Relaxed structures from a DFT study of N at the Σ11 (332)[1-10] symmetric tilt grain boundary in bcc Mo

They can include metastable forms and reference structures, such as a clean host or a free molecule. Learned potentials proposed many of the starting structures, and made any amorphous part.

A periodic cell (Mo152N), relaxed in r2SCAN with the first 24 atoms held:
153
Lattice="8.9117 5.225 0 -8.9117 5.225 0 0 0 25.9668" pbc="T T T"
Mo 0 1.098 0.653
Mo -4.456 6.323 0.653
Mo 0 6.323 0.653
Mo 4.456 6.323 0.653
Mo -6.684 4.911 0.96
Mo -2.228 4.911 0.96
Mo 2.228 4.911 0.96
Mo 6.684 4.911 0.96
Mo -4.456 3.46 1.868
Mo 0 3.46 1.868
Mo 4.456 3.46 1.868
Mo 0 8.685 1.868
Mo 0 0.848 24.099
Mo -4.456 6.073 24.099
Mo 0 6.073 24.099
Mo 4.456 6.073 24.099
Mo -2.228 2.299 25.007
Mo 2.228 2.299 25.007
Mo -2.228 7.524 25.007
Mo 2.228 7.524 25.007
Mo -4.456 3.711 25.314
Mo 0 3.711 25.314
Mo 4.456 3.711 25.314
Mo 0 8.936 25.314
Mo -2.231 1.999 2.443
Mo 2.223 1.996 2.437
Mo -2.231 7.219 2.443
Mo 2.227 7.22 2.444
Mo -0.001 0.551 3.147
Mo -4.459 5.774 3.153
Mo -0.001 5.773 3.151
Mo 4.451 5.775 3.151
Mo -2.231 4.347 3.787
Mo 2.227 4.343 3.788
Mo 6.677 4.349 3.777
Mo -6.681 4.351 3.783
Mo -4.461 2.91 4.487
Mo 0 2.907 4.483
Mo 4.438 2.903 4.48
Mo -0.003 8.129 4.478
Mo -2.236 1.472 5.14
Mo -2.232 6.691 5.138
Mo 2.229 6.695 5.144
Mo 2.23 1.464 5.154
Mo -0.005 0.034 5.792
Mo 0.001 5.245 5.815
Mo -4.465 5.259 5.824
Mo 4.45 5.258 5.818
Mo -2.224 3.815 6.488
Mo 2.227 3.808 6.495
Mo -2.268 9.031 6.454
Mo 2.225 9.036 6.489
Mo -0.001 2.374 7.149
Mo -0.001 7.583 7.134
Mo -4.46 7.604 7.156
Mo 4.451 7.612 7.164
Mo -2.219 6.157 7.842
Mo 2.227 6.164 7.843
Mo 6.667 6.172 7.848
Mo -6.675 6.133 7.923
Mo -0.147 9.905 8.349
Mo -4.396 4.746 8.474
Mo 0.012 4.724 8.488
Mo 4.457 4.753 8.49
Mo -2.183 3.276 9.217
Mo 2.254 3.338 9.195
Mo -2.251 8.508 9.201
Mo 2.259 8.593 9.219
N -7.552 5.238 9.644
Mo 0.074 1.808 9.781
Mo -4.448 7.082 9.774
Mo -0.003 7.054 9.755
Mo 4.459 7.071 9.781
Mo -2.198 5.624 10.654
Mo 6.687 5.598 10.693
Mo 2.235 5.663 10.669
Mo 0.017 9.38 10.938
Mo -4.389 4.167 10.988
Mo 0.034 4.176 10.999
Mo 4.449 4.192 11.013
Mo -6.597 5.493 11.45
Mo 0.028 1.555 12.319
Mo 4.492 6.748 12.302
Mo -4.424 6.769 12.302
Mo 0.013 6.766 12.281
Mo -2.201 2.917 12.626
Mo -2.2 8.16 12.614
Mo 2.265 3.017 12.652
Mo 2.252 8.15 12.656
Mo -4.427 4.353 13.533
Mo 0.015 4.365 13.533
Mo 4.496 4.361 13.54
Mo 0.021 9.588 13.498
Mo -2.209 5.77 14.102
Mo 2.249 5.772 14.102
Mo 6.717 5.769 14.112
Mo -6.654 5.771 14.164
Mo 0.02 1.981 14.817
Mo -4.429 7.203 14.819
Mo 0.025 7.206 14.797
Mo 4.476 7.202 14.808
Mo 2.245 8.593 15.449
Mo -2.208 3.372 15.455
Mo 2.25 3.377 15.459
Mo -2.201 8.597 15.452
Mo 0.018 4.795 16.144
Mo 4.478 4.794 16.148
Mo -4.435 4.792 16.155
Mo 0.016 10.017 16.152
Mo -6.669 6.201 16.81
Mo -2.208 6.202 16.794
Mo 2.244 6.201 16.799
Mo 6.703 6.203 16.798
Mo 0.014 2.396 17.487
Mo -4.439 7.619 17.487
Mo 0.018 7.619 17.477
Mo 4.47 7.618 17.48
Mo -2.214 3.804 18.146
Mo 2.242 3.808 18.143
Mo -2.216 9.027 18.145
Mo 2.241 9.027 18.149
Mo -4.44 5.219 18.817
Mo 0.011 5.222 18.818
Mo 4.469 5.221 18.817
Mo 0.008 10.443 18.815
Mo -2.219 1.411 19.492
Mo 2.238 1.411 19.494
Mo -2.217 6.636 19.491
Mo 2.237 6.637 19.493
Mo -4.448 2.818 20.156
Mo 0.008 2.819 20.154
Mo 4.464 2.819 20.155
Mo 0.007 8.044 20.155
Mo -6.677 4.239 20.835
Mo -2.221 4.238 20.837
Mo 2.235 4.239 20.836
Mo 6.69 4.238 20.836
Mo 0.005 0.42 21.487
Mo -4.451 5.645 21.486
Mo 0.004 5.645 21.484
Mo 4.461 5.646 21.484
Mo -2.223 1.843 22.187
Mo 2.231 1.843 22.189
Mo -2.224 7.068 22.188
Mo 2.231 7.067 22.188
Mo -4.453 3.235 22.824
Mo 0.003 3.235 22.825
Mo 4.458 3.235 22.825
Mo 0.003 8.46 22.823
Mo -6.683 4.672 23.519
Mo -2.226 4.672 23.517
Mo 2.229 4.673 23.515
Mo 6.684 4.672 23.518

A periodic cell (Mo151N), relaxed in r2SCAN with the first 24 atoms held:
152
Lattice="8.9117 5.225 0 -8.9117 5.225 0 0 0 25.9668" pbc="T T T"
Mo 0 1.098 0.653
Mo -4.456 6.323 0.653
Mo 0 6.323 0.653
Mo 4.456 6.323 0.653
Mo -6.684 4.911 0.96
Mo -2.228 4.911 0.96
Mo 2.228 4.911 0.96
Mo 6.684 4.911 0.96
Mo -4.456 3.46 1.868
Mo 0 3.46 1.868
Mo 4.456 3.46 1.868
Mo 0 8.685 1.868
Mo 0 0.848 24.099
Mo -4.456 6.073 24.099
Mo 0 6.073 24.099
Mo 4.456 6.073 24.099
Mo -2.228 2.299 25.007
Mo 2.228 2.299 25.007
Mo -2.228 7.524 25.007
Mo 2.228 7.524 25.007
Mo -4.456 3.711 25.314
Mo 0 3.711 25.314
Mo 4.456 3.711 25.314
Mo 0 8.936 25.314
Mo -2.228 2.012 2.457
Mo 2.233 2.014 2.463
Mo -2.229 7.239 2.466
Mo 2.231 7.236 2.456
Mo 0.004 0.565 3.159
Mo -4.454 5.791 3.161
Mo 0.007 5.79 3.156
Mo 4.462 5.787 3.159
Mo -6.678 4.372 3.794
Mo -2.222 4.37 3.792
Mo 2.234 4.369 3.799
Mo 6.693 4.374 3.794
Mo -4.452 2.94 4.502
Mo 0.009 2.933 4.501
Mo 4.459 2.932 4.516
Mo 0.008 8.16 4.499
Mo -2.216 6.73 5.145
Mo -2.216 1.505 5.158
Mo 2.236 1.503 5.16
Mo 2.24 6.73 5.156
Mo 0.016 0.069 5.84
Mo -4.447 5.298 5.84
Mo 0.01 5.289 5.831
Mo 4.47 5.293 5.819
Mo -2.214 3.859 6.5
Mo 2.241 3.853 6.509
Mo -2.216 9.076 6.503
Mo 2.234 9.093 6.505
Mo 0.025 2.423 7.183
Mo 0.012 7.65 7.171
Mo -4.441 7.652 7.182
Mo 4.469 7.667 7.173
Mo -2.232 6.206 7.849
Mo 2.246 6.211 7.848
Mo -6.643 6.231 7.904
Mo 6.704 6.206 7.863
Mo -4.45 4.823 8.509
Mo 0.028 4.771 8.502
Mo 4.459 4.795 8.457
Mo 0.009 10.016 8.501
Mo -2.211 3.338 9.184
Mo 2.257 8.568 9.205
Mo 2.269 3.333 9.275
Mo -2.234 8.506 9.272
Mo 0.015 1.929 9.839
Mo 0.078 7.134 9.795
Mo 4.466 7.114 9.811
Mo -2.258 5.793 10.521
Mo 2.249 5.658 10.617
Mo 6.681 5.72 10.588
Mo -6.706 5.639 10.682
N -3.238 7.598 10.822
Mo 4.507 4.077 10.889
Mo -4.417 4.174 11.011
Mo -0.004 9.468 11.021
Mo -0.008 4.26 11.054
Mo -4.608 6.669 11.989
Mo -2.232 2.881 12.141
Mo -0.034 1.468 12.321
Mo -0.021 6.685 12.29
Mo 4.463 6.668 12.294
Mo -2.192 8.101 12.549
Mo 2.228 8.06 12.519
Mo 2.165 2.875 12.571
Mo -4.507 4.27 13.537
Mo 4.408 4.272 13.454
Mo -0.021 4.25 13.584
Mo 0.01 9.475 13.562
Mo -2.284 5.649 13.994
Mo -6.7 5.689 14.056
Mo 2.206 5.692 14.061
Mo 6.675 5.668 14.054
Mo -4.471 7.126 14.684
Mo -0.023 1.89 14.81
Mo -0.022 7.113 14.797
Mo 4.446 7.12 14.777
Mo -2.257 3.292 15.403
Mo 2.23 3.289 15.417
Mo -2.261 8.512 15.402
Mo 2.213 8.514 15.431
Mo -4.472 4.732 16.101
Mo -0.021 4.727 16.124
Mo 4.441 4.715 16.095
Mo -0.015 9.943 16.128
Mo -2.26 6.135 16.738
Mo -6.686 6.137 16.752
Mo 2.219 6.133 16.763
Mo 6.662 6.13 16.764
Mo -4.467 7.558 17.44
Mo 4.444 7.555 17.448
Mo -0.015 2.332 17.457
Mo -0.021 7.559 17.455
Mo 2.218 3.746 18.113
Mo -2.244 3.751 18.113
Mo -2.246 8.973 18.111
Mo 2.217 8.973 18.118
Mo -4.468 5.169 18.787
Mo -0.015 5.171 18.79
Mo 4.443 5.167 18.789
Mo -0.009 10.396 18.794
Mo -2.241 1.366 19.466
Mo 2.218 1.367 19.466
Mo -2.242 6.588 19.464
Mo 2.218 6.592 19.467
Mo -4.464 2.781 20.133
Mo -0.012 2.782 20.136
Mo 4.445 2.78 20.132
Mo -0.012 8.006 20.136
Mo -6.693 4.205 20.819
Mo -2.237 4.205 20.816
Mo 2.219 4.205 20.817
Mo 6.674 4.203 20.813
Mo -0.009 0.393 21.469
Mo -4.465 5.617 21.466
Mo -0.008 5.618 21.467
Mo 4.446 5.616 21.469
Mo -2.234 1.818 22.173
Mo 2.223 1.82 22.173
Mo -2.234 7.044 22.173
Mo 2.223 7.045 22.174
Mo -4.461 3.219 22.813
Mo -0.006 3.219 22.813
Mo 4.451 3.218 22.812
Mo -0.007 8.444 22.814
Mo -6.688 4.66 23.507
Mo -2.231 4.66 23.506
Mo 2.224 4.659 23.509
Mo 6.68 4.661 23.51

A slab (Mo152N), relaxed in r2SCAN with the first 24 atoms held:
153
Lattice="8.9117 5.225 0 -8.9117 5.225 0 0 0 37.54" pbc="T T F"
Mo -0.002 0.821 16.909
Mo -4.458 6.046 16.909
Mo -0.002 6.046 16.909
Mo 4.454 6.046 16.909
Mo -2.23 2.281 17.808
Mo 2.226 2.281 17.808
Mo -2.23 7.506 17.808
Mo 2.226 7.506 17.808
Mo -4.458 3.699 18.123
Mo -0.002 3.699 18.123
Mo 4.454 3.699 18.123
Mo -0.002 8.924 18.123
Mo -0.002 1.111 19.419
Mo -4.458 6.336 19.419
Mo -0.002 6.336 19.419
Mo 4.454 6.336 19.419
Mo -6.686 4.928 19.713
Mo -2.23 4.928 19.713
Mo 2.226 4.928 19.713
Mo 6.682 4.928 19.713
Mo -4.458 3.476 20.641
Mo -0.002 3.476 20.641
Mo 4.454 3.476 20.641
Mo -0.002 8.701 20.641
N 2.221 4.051 6.107
Mo 0.218 4.083 6.446
Mo 4.233 4.086 6.452
Mo -4.467 4.174 6.493
Mo 0.011 9.398 6.492
Mo -2.227 5.509 7.006
Mo 6.678 5.509 7.006
Mo -6.685 5.555 7.052
Mo 2.224 5.839 7.068
Mo -0.048 1.764 7.622
Mo -4.412 6.989 7.623
Mo -0.03 7.023 7.632
Mo 4.482 7.024 7.635
Mo 2.227 3.146 8.142
Mo -2.209 3.177 8.16
Mo -2.245 8.405 8.159
Mo 2.227 8.464 8.217
Mo -4.441 4.607 8.921
Mo 0.018 4.609 8.893
Mo 4.437 4.607 8.894
Mo -0.015 9.832 8.92
Mo -6.684 6.018 9.572
Mo -2.225 5.998 9.558
Mo 2.227 6.028 9.606
Mo 6.68 5.999 9.558
Mo 0.002 2.245 10.254
Mo -4.456 7.468 10.253
Mo -0.007 7.462 10.254
Mo 4.461 7.461 10.252
Mo -2.217 3.652 10.925
Mo 2.226 3.652 10.928
Mo -2.241 8.877 10.924
Mo 2.225 8.882 10.944
Mo -4.457 5.083 11.628
Mo -0.002 5.08 11.625
Mo 4.456 5.08 11.625
Mo -0.002 10.309 11.627
Mo -6.685 6.516 12.287
Mo -2.23 6.513 12.283
Mo 2.225 6.52 12.296
Mo 6.681 6.512 12.281
Mo -4.452 2.717 12.959
Mo -0.002 2.716 12.954
Mo 4.453 2.716 12.954
Mo -0.009 7.942 12.958
Mo -6.686 4.141 13.642
Mo -2.23 4.138 13.637
Mo 2.226 4.14 13.637
Mo 6.68 4.138 13.637
Mo -0.005 0.335 14.276
Mo -4.458 5.56 14.276
Mo -0.003 5.558 14.276
Mo 4.452 5.558 14.275
Mo -2.23 1.764 14.981
Mo 2.225 1.767 14.978
Mo -2.231 6.989 14.981
Mo 2.225 6.99 14.979
Mo -4.458 3.173 15.62
Mo -0.004 3.173 15.62
Mo 4.452 3.173 15.62
Mo -0.005 8.398 15.62
Mo -6.687 4.621 16.312
Mo -2.232 4.62 16.311
Mo 2.225 4.62 16.311
Mo 6.681 4.62 16.311
Mo -2.231 2.045 21.228
Mo 2.225 2.045 21.228
Mo -2.231 7.27 21.228
Mo 2.225 7.27 21.228
Mo -0.003 0.598 21.921
Mo -4.459 5.823 21.921
Mo -0.004 5.823 21.921
Mo 4.453 5.823 21.921
Mo -6.686 4.415 22.561
Mo -2.23 4.415 22.561
Mo 2.225 4.415 22.561
Mo 6.681 4.415 22.561
Mo -4.459 2.985 23.265
Mo -0.003 2.985 23.265
Mo 4.453 2.985 23.265
Mo -0.003 8.21 23.265
Mo -2.23 1.564 23.899
Mo 2.226 1.564 23.898
Mo -2.23 6.788 23.899
Mo 2.226 6.788 23.898
Mo -0.003 0.144 24.584
Mo -4.459 5.369 24.584
Mo -0.003 5.369 24.584
Mo 4.453 5.369 24.584
Mo -6.686 3.94 25.254
Mo -2.231 3.94 25.254
Mo 2.225 3.939 25.254
Mo 6.681 3.94 25.254
Mo -0.002 2.507 25.911
Mo -4.457 7.732 25.911
Mo -0.001 7.732 25.911
Mo 4.454 7.732 25.911
Mo -6.687 6.302 26.613
Mo -2.231 6.303 26.613
Mo 2.225 6.303 26.613
Mo 6.681 6.302 26.613
Mo -4.456 4.892 27.289
Mo -0.001 4.892 27.289
Mo 4.455 4.892 27.289
Mo -0.001 10.117 27.289
Mo -2.23 3.433 27.971
Mo 2.226 3.433 27.971
Mo -2.23 8.658 27.971
Mo 2.226 8.658 27.971
Mo -0.001 2.045 28.631
Mo -4.457 7.27 28.631
Mo -0.001 7.27 28.631
Mo 4.455 7.27 28.631
Mo -6.684 5.803 29.36
Mo -2.228 5.803 29.36
Mo 2.228 5.803 29.36
Mo 6.683 5.803 29.36
Mo -4.458 4.456 29.921
Mo -0.002 4.456 29.921
Mo 4.454 4.456 29.921
Mo -0.002 9.681 29.921
Mo -2.231 2.963 30.494
Mo 2.225 2.963 30.494
Mo -2.231 8.188 30.494
Mo 2.225 8.188 30.494
Mo -0.003 1.622 31.054
Mo -4.458 6.847 31.054
Mo -0.003 6.847 31.054
Mo 4.453 6.847 31.054

A slab (Mo151N), relaxed in r2SCAN with the first 24 atoms held:
152
Lattice="8.9117 5.225 0 -8.9117 5.225 0 0 0 37.54" pbc="T T F"
Mo -0.002 0.821 16.909
Mo -4.458 6.046 16.909
Mo -0.002 6.046 16.909
Mo 4.454 6.046 16.909
Mo -2.23 2.281 17.808
Mo 2.226 2.281 17.808
Mo -2.23 7.506 17.808
Mo 2.226 7.506 17.808
Mo -4.458 3.699 18.123
Mo -0.002 3.699 18.123
Mo 4.454 3.699 18.123
Mo -0.002 8.924 18.123
Mo -0.002 1.111 19.419
Mo -4.458 6.336 19.419
Mo -0.002 6.336 19.419
Mo 4.454 6.336 19.419
Mo -6.686 4.928 19.713
Mo -2.23 4.928 19.713
Mo 2.226 4.928 19.713
Mo 6.682 4.928 19.713
Mo -4.458 3.476 20.641
Mo -0.002 3.476 20.641
Mo 4.454 3.476 20.641
Mo -0.002 8.701 20.641
Mo -4.458 4.199 6.486
Mo -0.002 4.199 6.486
Mo 4.454 4.199 6.486
Mo -0.002 9.424 6.486
Mo -6.686 5.541 7.046
Mo -2.231 5.541 7.046
Mo 2.225 5.541 7.046
Mo 6.681 5.541 7.046
Mo -0.002 1.807 7.62
Mo -4.458 7.032 7.62
Mo -0.002 7.032 7.62
Mo 4.454 7.032 7.62
Mo -2.228 3.155 8.18
Mo 2.228 3.155 8.18
Mo -2.228 8.38 8.18
Mo 2.228 8.38 8.18
Mo -4.457 4.622 8.909
Mo -0.001 4.622 8.909
Mo 4.455 4.622 8.909
Mo -0.001 9.847 8.909
Mo -6.685 6.01 9.569
Mo -2.229 6.01 9.569
Mo 2.227 6.01 9.569
Mo 6.683 6.01 9.569
Mo 0 2.244 10.251
Mo -4.456 7.469 10.251
Mo 0 7.469 10.251
Mo 4.456 7.469 10.251
Mo -2.23 3.654 10.927
Mo 2.225 3.654 10.927
Mo -2.231 8.879 10.927
Mo 2.225 8.879 10.927
Mo -4.457 5.084 11.63
Mo -0.001 5.084 11.63
Mo 4.455 5.084 11.63
Mo -0.001 10.309 11.63
Mo -6.686 6.516 12.287
Mo -2.23 6.516 12.287
Mo 2.226 6.516 12.287
Mo 6.681 6.516 12.287
Mo -4.459 2.72 12.956
Mo -0.003 2.72 12.956
Mo 4.453 2.72 12.955
Mo -0.003 7.945 12.956
Mo -6.686 4.139 13.64
Mo -2.23 4.139 13.64
Mo 2.226 4.139 13.64
Mo 6.682 4.139 13.64
Mo -0.003 0.335 14.276
Mo -4.459 5.561 14.276
Mo -0.003 5.56 14.276
Mo 4.453 5.56 14.276
Mo -2.23 1.766 14.979
Mo 2.226 1.766 14.979
Mo -2.23 6.991 14.979
Mo 2.226 6.991 14.979
Mo -4.459 3.174 15.62
Mo -0.003 3.174 15.619
Mo 4.453 3.174 15.62
Mo -0.003 8.399 15.62
Mo -6.687 4.621 16.311
Mo -2.231 4.621 16.311
Mo 2.225 4.621 16.31
Mo 6.681 4.621 16.31
Mo -2.23 2.044 21.228
Mo 2.225 2.045 21.227
Mo -2.23 7.27 21.226
Mo 2.224 7.269 21.23
Mo -0.001 0.598 21.922
Mo -4.459 5.823 21.92
Mo -0.004 5.823 21.922
Mo 4.452 5.824 21.922
Mo -6.688 4.416 22.559
Mo -2.229 4.417 22.56
Mo 2.226 4.412 22.56
Mo 6.682 4.414 22.561
Mo -4.457 2.986 23.264
Mo -0.002 2.982 23.263
Mo 4.454 2.987 23.259
Mo -0.007 8.208 23.263
Mo -2.229 1.564 23.897
Mo 2.236 1.564 23.905
Mo -2.239 6.788 23.905
Mo 2.226 6.789 23.898
Mo -0.001 0.141 24.588
Mo -4.459 5.37 24.585
Mo -0.003 5.366 24.589
Mo 4.453 5.359 24.582
Mo -6.691 3.933 25.249
Mo -2.225 3.934 25.249
Mo 2.228 3.938 25.25
Mo 6.679 3.939 25.254
Mo 0.009 2.501 25.911
Mo -0.013 7.727 25.91
Mo 4.456 7.737 25.912
Mo -4.456 7.731 25.952
Mo -6.672 6.309 26.612
Mo -2.243 6.307 26.613
Mo 2.226 6.303 26.614
Mo 6.683 6.302 26.613
Mo -4.456 4.877 27.265
Mo 0.012 4.88 27.29
Mo 4.455 4.889 27.294
Mo -0.01 10.105 27.293
Mo -2.197 3.431 27.957
Mo 2.235 3.432 27.981
Mo -2.238 8.658 27.983
Mo 2.196 8.655 27.954
Mo 0.025 2.033 28.641
Mo -0.027 7.258 28.641
Mo 4.458 7.336 28.622
Mo -4.458 7.212 28.753
Mo -6.678 5.779 29.282
Mo -2.235 5.778 29.283
Mo 2.192 5.813 29.339
Mo 6.719 5.815 29.34
Mo -4.458 4.422 29.836
Mo 0.033 4.445 29.941
Mo 4.455 4.694 29.911
Mo -0.036 9.671 29.941
Mo -2.384 8.114 30.449
Mo 2.38 2.89 30.451
Mo -2.186 2.958 30.474
Mo 2.184 8.18 30.469
N 4.453 2.852 30.713
Mo 0.019 1.609 31.06
Mo -0.023 6.834 31.058
Mo 4.457 6.945 31.089

A slab (Mo152N), relaxed in r2SCAN with the first 24 atoms held:
153
Lattice="8.9117 5.225 0 -8.9117 5.225 0 0 0 37.54" pbc="T T F"
Mo -0.002 0.821 16.909
Mo -4.458 6.046 16.909
Mo -0.002 6.046 16.909
Mo 4.454 6.046 16.909
Mo -2.23 2.281 17.808
Mo 2.226 2.281 17.808
Mo -2.23 7.506 17.808
Mo 2.226 7.506 17.808
Mo -4.458 3.699 18.123
Mo -0.002 3.699 18.123
Mo 4.454 3.699 18.123
Mo -0.002 8.924 18.123
Mo -0.002 1.111 19.419
Mo -4.458 6.336 19.419
Mo -0.002 6.336 19.419
Mo 4.454 6.336 19.419
Mo -6.686 4.928 19.713
Mo -2.23 4.928 19.713
Mo 2.226 4.928 19.713
Mo 6.682 4.928 19.713
Mo -4.458 3.476 20.641
Mo -0.002 3.476 20.641
Mo 4.454 3.476 20.641
Mo -0.002 8.701 20.641
N 3.73 5.91 5.934
Mo 4.605 4.254 6.401
Mo -0.082 4.189 6.468
Mo -4.446 4.255 6.482
Mo -0.008 9.418 6.479
Mo 2.087 5.513 6.999
Mo -2.231 5.573 7.045
Mo -6.704 5.535 7.051
Mo 6.782 5.534 7.066
Mo 4.416 7.006 7.487
Mo 0.028 1.818 7.631
Mo -4.452 7.012 7.625
Mo -0.012 7.037 7.628
Mo -2.238 3.149 8.185
Mo 2.257 3.157 8.151
Mo -2.234 8.383 8.208
Mo 2.231 8.39 8.207
Mo -4.454 4.606 8.908
Mo -0.022 4.612 8.92
Mo 4.469 4.621 8.911
Mo 0 9.837 8.926
Mo -6.683 6.011 9.578
Mo -2.229 6.012 9.58
Mo 2.221 6.021 9.561
Mo 6.681 6.028 9.573
Mo 0.006 2.247 10.253
Mo -4.459 7.466 10.261
Mo 0 7.46 10.259
Mo 4.459 7.458 10.252
Mo -2.237 3.652 10.932
Mo 2.226 3.66 10.914
Mo -2.238 8.881 10.937
Mo 2.23 8.877 10.923
Mo -4.46 5.083 11.628
Mo -0.004 5.082 11.629
Mo 4.456 5.089 11.624
Mo -0.003 10.309 11.63
Mo -6.688 6.516 12.289
Mo -2.231 6.516 12.291
Mo 2.223 6.51 12.283
Mo 6.684 6.515 12.285
Mo -4.463 2.718 12.948
Mo -0.002 2.72 12.954
Mo 4.449 2.72 12.951
Mo -0.002 7.944 12.956
Mo -6.686 4.138 13.64
Mo -2.233 4.136 13.641
Mo 2.227 4.141 13.637
Mo 6.68 4.14 13.639
Mo -0.004 0.336 14.279
Mo -4.459 5.559 14.275
Mo -0.004 5.558 14.277
Mo 4.452 5.562 14.274
Mo -2.232 1.768 14.978
Mo 2.225 1.767 14.98
Mo -2.231 6.992 14.979
Mo 2.225 6.99 14.98
Mo -4.46 3.174 15.623
Mo -0.003 3.175 15.619
Mo 4.451 3.174 15.619
Mo -0.004 8.399 15.62
Mo -6.687 4.622 16.31
Mo -2.232 4.622 16.312
Mo 2.225 4.622 16.31
Mo 6.681 4.623 16.312
Mo -2.231 2.046 21.228
Mo 2.225 2.046 21.228
Mo -2.231 7.271 21.228
Mo 2.225 7.271 21.228
Mo -0.003 0.599 21.921
Mo -4.459 5.824 21.92
Mo -0.003 5.824 21.921
Mo 4.452 5.823 21.92
Mo -6.686 4.416 22.561
Mo -2.23 4.416 22.561
Mo 2.225 4.416 22.561
Mo 6.681 4.416 22.561
Mo -4.459 2.987 23.265
Mo -0.003 2.986 23.265
Mo 4.453 2.986 23.265
Mo -0.003 8.211 23.265
Mo -2.23 1.565 23.898
Mo 2.225 1.565 23.898
Mo -2.23 6.79 23.898
Mo 2.226 6.79 23.898
Mo -0.003 0.145 24.584
Mo -4.459 5.37 24.584
Mo -0.003 5.37 24.584
Mo 4.453 5.37 24.584
Mo -6.687 3.941 25.254
Mo -2.231 3.941 25.254
Mo 2.225 3.941 25.254
Mo 6.681 3.941 25.254
Mo -0.002 2.509 25.91
Mo -4.457 7.734 25.911
Mo -0.002 7.734 25.911
Mo 4.454 7.734 25.911
Mo -6.687 6.305 26.613
Mo -2.231 6.305 26.613
Mo 2.225 6.305 26.613
Mo 6.681 6.305 26.613
Mo -4.457 4.894 27.289
Mo -0.001 4.894 27.289
Mo 4.455 4.894 27.289
Mo -0.001 10.119 27.289
Mo -2.23 3.436 27.971
Mo 2.226 3.436 27.971
Mo -2.23 8.661 27.971
Mo 2.226 8.661 27.971
Mo -0.002 2.047 28.63
Mo -4.457 7.272 28.631
Mo -0.001 7.272 28.63
Mo 4.454 7.272 28.631
Mo -6.684 5.805 29.36
Mo -2.229 5.806 29.36
Mo 2.227 5.805 29.36
Mo 6.683 5.805 29.36
Mo -4.458 4.458 29.92
Mo -0.002 4.458 29.92
Mo 4.453 4.458 29.92
Mo -0.003 9.683 29.92
Mo -2.231 2.966 30.494
Mo 2.225 2.966 30.494
Mo -2.231 8.191 30.494
Mo 2.225 8.191 30.494
Mo -0.003 1.625 31.054
Mo -4.459 6.85 31.054
Mo -0.003 6.85 31.054
Mo 4.453 6.85 31.054
